Relaxed crystal structures

RbKMnF6 (F-43m), relaxed in r2SCAN+U:
{"group": "F-43m", "cell": {"a": 8.313}, "sites": [["Rb", "4a", 0, 0, 0], ["K", "4b", 0.5, 0.5, 0.5], ["Mn", "4c", 0.25, 0.25, 0.25], ["F", "24g", 0.032, 0.25, 0.25]]}

RbMnF4 (P4/mmm), relaxed in r2SCAN+U:
{"group": "P4/mmm", "cell": {"a": 3.957, "c": 6.162}, "sites": [["Rb", "1d", 0.5, 0.5, 0.5], ["Mn", "1a", 0, 0, 0], ["F", "2f", 0, 0.5, 0], ["F", "2g", 0, 0, 0.295]]}

K2MnF5 (P4/mmm), relaxed in r2SCAN+U:
{"group": "P4/mmm", "cell": {"a": 5.781, "c": 4.098}, "sites": [["K", "2e", 0, 0.5, 0.5], ["Mn", "1a", 0, 0, 0], ["F", "1b", 0, 0, 0.5], ["F", "4j", 0.228, 0.228, 0]]}

KMnF2 (Pmmm), relaxed in r2SCAN+U:
{"group": "Pmmm", "cell": {"a": 3.949, "b": 4.412, "c": 7.823}, "sites": [["K", "1a", 0, 0, 0], ["K", "1c", 0, 0, 0.5], ["Mn", "2t", 0.5, 0.5, 0.1846], ["F", "2r", 0, 0.5, 0.2965], ["F", "2s", 0.5, 0, 0.2606]]}

MnF3 (P4/mbm), relaxed in r2SCAN+U:
{"group": "P4/mbm", "cell": {"a": 5.395, "c": 3.838}, "sites": [["Mn", "2a", 0, 0, 0], ["F", "2b", 0, 0, 0.5], ["F", "4g", 0.222, 0.722, 0]]}

RbMnF3 (P63/mmc), relaxed in r2SCAN+U:
{"group": "P6_3/mmc", "cell": {"a": 6.026, "c": 5.511}, "sites": [["Rb", "2d", "1/3", "2/3", 0.75], ["Mn", "2a", 0, 0, 0], ["F", "6h", 0.1535, 0.307, 0.25]]}

RbMnF5 (Immm), relaxed in r2SCAN+U:
{"group": "Immm", "cell": {"a": 8.703, "b": 6.455, "c": 3.799}, "sites": [["Rb", "2b", 0, 0.5, 0.5], ["Mn", "2a", 0, 0, 0], ["F", "2c", 0.5, 0.5, 0], ["F", "8n", 0.1419, 0.1984, 0]]}

Rb2MnF5 (P4/mmm), relaxed in HSE06:
{"group": "P4/mmm", "cell": {"a": 6.135, "c": 4.174}, "sites": [["Rb", "2e", 0, 0.5, 0.5], ["Mn", "1a", 0, 0, 0], ["F", "1b", 0, 0, 0.5], ["F", "4j", 0.2141, 0.2141, 0]]}
